Relaxed point defects in Na2MoNb2O6 (C2221)

Each is one defect in a periodic cell, named by the atoms that it adds and removes. Nearby atoms may have rearranged, and its site needn't be the most stable one. Unless it was free, the lattice is the bulk crystal's, which may come from another functional.

One interstitial H atom (HMo8Na16Nb16O48, charge -1), loosely relaxed in r2SCAN:
89
Lattice="0 -10.0338 0 8.6924 -5.0169 0 0 0 11.7364" pbc="T T T"
Na 4.389 -12.526 0.032
Na 5.824 -10.003 0.02
Na 4.241 -7.499 0.038
Na 8.651 -5.106 0.027
Na 0.047 -5.024 0.022
Na 1.488 -2.5 0.021
Na 5.784 -5.023 0.053
O 2.474 -6.989 1.336
O 2.963 -11.697 1.648
O 8.646 -11.712 1.65
O 1.385 -9.256 1.649
O 4.407 -9.191 1.62
O 7.307 -9.177 1.639
O 1.47 -4.142 1.62
O 7.301 -14.202 1.685
O 5.802 -11.653 1.665
O 5.863 -6.621 1.692
O 4.472 -4.107 1.706
O 0.058 -1.685 1.663
H 3.598 -6.11 1.811
Nb 1.5 -5.872 2.845
Nb 1.496 -10.869 2.946
Mo 4.384 -10.826 2.935
Nb 7.276 -10.838 2.944
Mo 0.028 -8.35 2.946
Nb 2.904 -8.34 2.85
Nb 5.837 -8.33 2.926
Mo 0.056 -3.337 2.931
Nb 2.95 -3.331 2.944
Nb 5.865 -13.324 2.992
Nb 7.31 -5.839 2.984
Mo 4.51 -5.733 3.055
O 2.974 -11.656 4.227
O 1.479 -9.175 4.212
O 4.356 -9.167 4.19
O 7.328 -9.162 4.217
O 0.052 -6.676 4.202
O 2.963 -6.656 4.159
O 1.48 -4.202 4.189
O 0.068 -1.696 4.247
O 7.342 -14.169 4.27
O 5.823 -11.635 4.255
O 5.895 -6.738 4.291
O 4.366 -4.059 4.307
Na 7.273 -12.52 5.845
Na 0.035 -10.041 5.846
Na 2.925 -10 5.825
Na 4.357 -7.522 5.823
Na 0.042 -5.019 5.824
Na 2.911 -5.008 5.825
Na 4.359 -12.486 5.867
Na 7.286 -7.549 5.856
O 8.663 -13.38 7.492
O 4.322 -10.861 7.518
O 7.263 -10.888 7.506
O 2.924 -8.388 7.505
O 5.765 -8.368 7.516
O 8.672 -8.364 7.516
O 1.421 -5.854 7.506
O 4.317 -5.851 7.513
O 7.264 -5.893 7.504
O 2.918 -3.369 7.518
O 5.757 -3.342 7.506
O 1.426 -0.849 7.505
Nb 5.79 -11.708 8.795
Mo 8.677 -11.72 8.776
Nb 1.439 -9.209 8.775
Mo 4.334 -9.208 8.797
Nb 7.229 -9.204 8.799
Nb 2.878 -6.698 8.793
Nb 5.783 -6.697 8.794
Mo 8.683 -6.705 8.791
Nb 1.443 -4.188 8.798
Mo 4.334 -4.193 8.794
Nb 7.216 -4.196 8.769
Nb 2.884 -1.678 8.799
O 8.655 -13.402 10.031
O 4.349 -10.864 10.081
O 7.259 -10.88 10.076
O 2.887 -8.375 10.06
O 5.743 -8.382 10.079
O 1.391 -5.891 10.062
O 7.246 -5.858 10.069
O 4.343 -5.848 10.076
O 5.753 -3.375 10.07
O 0.002 -3.341 10.082
O 2.909 -3.349 10.084
O 1.398 -0.857 10.072
Na 1.169 -7.655 11.642

One interstitial H atom (HMo8Na16Nb16O48, atomic moments summing to 0.9 μB), loosely relaxed in r2SCAN:
89
Lattice="0 -10.0338 0 8.6924 -5.0169 0 0 0 11.7364" pbc="T T T"
Na 4.364 -12.545 0.015
Na 5.835 -10.058 0.007
Na 8.686 -5.063 0.008
Na 0.019 -5.012 0.006
Na 5.827 -5.023 0.017
Na 1.466 -2.504 0.006
H 3.244 -5.973 1.133
O 2.672 -6.752 1.306
O 1.427 -9.17 1.645
O 4.391 -9.191 1.639
O 1.442 -4.147 1.649
O 7.292 -14.2 1.671
O 2.942 -11.697 1.651
O 5.781 -11.669 1.663
O 8.691 -11.697 1.66
O 7.289 -9.181 1.656
O 5.78 -6.631 1.696
O 4.386 -4.195 1.685
O 0.04 -1.669 1.662
Nb 7.258 -10.852 2.946
Nb 1.485 -10.849 2.935
Mo 4.366 -10.837 2.934
Mo 0.023 -8.334 2.941
Nb 2.92 -8.334 2.894
Nb 5.823 -8.342 2.941
Nb 1.456 -5.834 2.926
Mo 0.031 -3.321 2.94
Nb 5.837 -13.35 2.963
Nb 7.282 -5.834 2.966
Nb 2.913 -3.327 2.951
Mo 4.463 -5.778 3.075
O 7.322 -14.169 4.239
O 2.954 -11.653 4.218
O 5.797 -11.666 4.232
O 1.468 -9.167 4.211
O 4.34 -9.176 4.203
O 7.309 -9.167 4.22
O 0.015 -6.686 4.229
O 2.954 -6.653 4.201
O 1.45 -4.176 4.225
O 0.043 -1.67 4.229
O 5.871 -6.726 4.286
O 4.354 -4.09 4.283
Na 4.354 -12.507 5.884
Na 7.254 -12.537 5.871
Na 0.024 -10.032 5.867
Na 2.912 -10.016 5.861
Na 4.364 -7.528 5.869
Na 7.29 -7.54 5.88
Na 0.019 -5.023 5.87
Na 2.911 -5.01 5.874
O 8.68 -13.382 7.509
O 4.337 -10.87 7.523
O 7.281 -10.899 7.518
O 2.939 -8.392 7.519
O 5.784 -8.373 7.521
O 1.439 -5.86 7.52
O 4.336 -5.856 7.529
O 7.281 -5.891 7.517
O -0.001 -3.351 7.524
O 2.937 -3.376 7.529
O 5.774 -3.352 7.521
O 1.44 -0.851 7.516
Nb 5.804 -11.716 8.805
Nb 1.455 -9.211 8.791
Mo 4.355 -9.218 8.802
Nb 7.247 -9.21 8.802
Mo 0.006 -6.709 8.793
Nb 2.896 -6.703 8.807
Nb 5.806 -6.703 8.805
Nb 1.462 -4.192 8.808
Mo 4.351 -4.199 8.811
Nb 7.239 -4.197 8.79
Mo 0.007 -1.692 8.801
Nb 2.901 -1.685 8.808
O 8.685 -13.398 10.063
O 4.364 -10.869 10.091
O 7.274 -10.884 10.085
O 2.912 -8.382 10.079
O 5.773 -8.399 10.084
O 1.413 -5.889 10.083
O 4.363 -5.861 10.099
O 7.267 -5.864 10.085
O 2.922 -3.355 10.099
O 5.769 -3.377 10.087
O 0.017 -3.346 10.088
O 1.418 -0.863 10.082
Na 1.284 -7.613 11.651
Na 4.375 -7.632 11.694

One interstitial H atom (HMo16Na32Nb32O96, charge +1), relaxed in r2SCAN:
177
Lattice="-8.6924 -10.0338 0 8.6924 -10.0338 0 -8.6924 0 11.7364" pbc="T T T"
H -0.685 -17.139 0.734
O -0.116 -16.813 1.46
O -1.435 -19.243 1.635
O -2.931 -16.713 1.643
O -4.35 -14.232 1.646
O -1.451 -14.231 1.642
O 1.408 -14.202 1.627
O -5.789 -11.72 1.643
O -2.945 -11.694 1.644
O 0.002 -11.727 1.64
O 2.912 -11.715 1.644
O 5.753 -11.698 1.647
O -7.298 -9.197 1.634
O -4.349 -9.214 1.638
O -1.44 -9.206 1.643
O 1.407 -9.186 1.645
O 4.353 -9.216 1.648
O -5.787 -6.698 1.625
O -2.94 -6.674 1.645
O 0.002 -6.708 1.647
O 2.91 -6.699 1.647
O -4.341 -4.2 1.64
O -1.438 -4.194 1.645
O 1.404 -4.174 1.648
O 0 -1.698 1.645
Nb -2.906 -18.412 2.935
Mo -4.36 -15.889 2.926
Nb -1.497 -15.88 2.936
Nb 1.455 -15.884 2.884
Nb -5.812 -13.389 2.927
Nb -2.912 -13.38 2.925
Mo -0.013 -13.382 2.915
Nb 2.887 -13.387 2.917
Nb -7.248 -10.889 2.923
Mo -4.359 -10.87 2.922
Nb -1.463 -10.877 2.922
Nb 1.442 -10.879 2.923
Mo 4.339 -10.874 2.927
Mo -8.71 -8.399 2.919
Nb -5.815 -8.374 2.912
Nb -2.905 -8.371 2.923
Mo -0.009 -8.364 2.926
Nb 2.884 -8.371 2.927
Mo -4.357 -5.857 2.915
Nb -1.46 -5.864 2.927
Nb 1.441 -5.865 2.929
Nb -2.901 -3.357 2.926
Mo -0.01 -3.352 2.928
Nb -1.465 -0.856 2.925
O -5.768 -16.711 4.207
O -2.928 -16.733 4.216
O -7.273 -14.227 4.209
O -4.37 -14.233 4.206
O -1.426 -14.201 4.205
O 1.42 -14.245 4.188
O -8.715 -11.726 4.205
O -5.772 -11.694 4.204
O -2.928 -11.712 4.204
O -0.02 -11.731 4.198
O 2.922 -11.701 4.201
O -10.117 -9.193 4.213
O -7.276 -9.209 4.2
O -4.377 -9.21 4.198
O -1.426 -9.186 4.205
O 1.421 -9.211 4.206
O 4.325 -9.219 4.209
O -8.71 -6.705 4.156
O -5.793 -6.67 4.185
O -2.934 -6.699 4.202
O -0.022 -6.709 4.209
O -4.373 -4.205 4.199
O -1.426 -4.173 4.209
O -2.924 -1.687 4.207
Na -4.351 -17.563 5.868
Na -5.799 -15.054 5.866
Na -10.139 -12.55 5.866
Na -4.35 -12.544 5.865
Na -1.451 -12.539 5.867
Na -8.692 -10.042 5.865
Na -5.795 -10.036 5.863
Na -0.003 -10.032 5.868
Na 2.896 -10.04 5.865
Na -10.132 -7.529 5.86
Na -4.349 -7.526 5.865
Na -1.45 -7.527 5.874
Na -8.689 -5.023 5.859
Na -5.792 -5.023 5.864
Na -0.003 -5.023 5.871
Na -4.344 -2.516 5.864
O -5.764 -18.413 7.512
O -7.264 -15.884 7.519
O -4.358 -15.873 7.507
O -8.705 -13.369 7.513
O -5.761 -13.395 7.509
O -2.916 -13.372 7.508
O -0.01 -13.365 7.507
O -13.048 -10.862 7.505
O -10.108 -10.887 7.503
O -7.259 -10.863 7.503
O -4.354 -10.853 7.511
O -1.414 -10.88 7.518
O 1.428 -10.862 7.514
O -11.605 -8.357 7.5
O -5.754 -8.377 7.511
O -2.909 -8.353 7.525
O -8.699 -8.347 7.502
O -0.011 -8.345 7.532
O -10.106 -5.869 7.503
O -1.411 -5.873 7.533
O -7.259 -5.85 7.505
O -4.35 -5.843 7.517
O -5.759 -3.364 7.509
O -2.912 -3.347 7.512
Nb -7.236 -19.231 8.803
Mo -8.688 -16.724 8.815
Nb -5.793 -16.719 8.793
Nb -10.144 -14.209 8.804
Nb -7.237 -14.207 8.794
Mo -4.345 -14.218 8.79
Nb -1.452 -14.212 8.788
Nb -11.582 -11.705 8.788
Mo -8.692 -11.703 8.784
Nb -5.799 -11.701 8.788
Nb -2.894 -11.702 8.793
Mo 0.001 -11.711 8.794
Mo -13.032 -9.205 8.783
Nb -10.142 -9.193 8.783
Nb -7.238 -9.191 8.786
Mo -4.343 -9.199 8.799
Nb -1.45 -9.194 8.811
Nb -11.584 -6.687 8.784
Mo -8.692 -6.692 8.786
Nb -5.798 -6.687 8.793
Nb -2.892 -6.685 8.811
Nb -7.24 -4.179 8.789
Mo -4.345 -4.185 8.795
Nb -5.797 -1.669 8.79
O -8.675 -18.378 10.111
O -10.116 -15.881 10.112
O -7.268 -15.899 10.089
O -4.33 -15.876 10.072
O -11.624 -13.39 10.078
O -5.775 -13.371 10.073
O -2.93 -13.396 10.071
O -8.676 -13.344 10.071
O -13.024 -10.857 10.068
O -10.121 -10.862 10.068
O -7.278 -10.881 10.067
O -4.339 -10.86 10.075
O -1.432 -10.872 10.081
O -14.446 -8.364 10.07
O -11.617 -8.381 10.065
O -5.78 -8.359 10.076
O -2.93 -8.379 10.094
O -8.681 -8.348 10.068
O -10.122 -5.851 10.069
O -7.278 -5.87 10.071
O -4.34 -5.84 10.082
O -8.682 -3.335 10.072
O -5.776 -3.341 10.073
O -7.272 -0.859 10.078
Na -7.104 -17.603 11.667
Na -11.633 -15.028 11.715
Na -8.669 -14.908 11.67
Na -13.05 -12.535 11.718
Na -7.227 -12.506 11.714
Na -4.346 -12.548 11.717
Na -2.915 -10.055 11.717
Na -11.59 -10.039 11.715
Na -8.698 -10.028 11.717
Na -12.998 -7.526 11.712
Na -7.252 -7.526 11.72
Na -4.366 -7.534 11.72
Na -11.587 -5.015 11.715
Na -8.698 -5.023 11.719
Na -7.248 -2.53 11.719
Na -8.694 -0.051 11.711
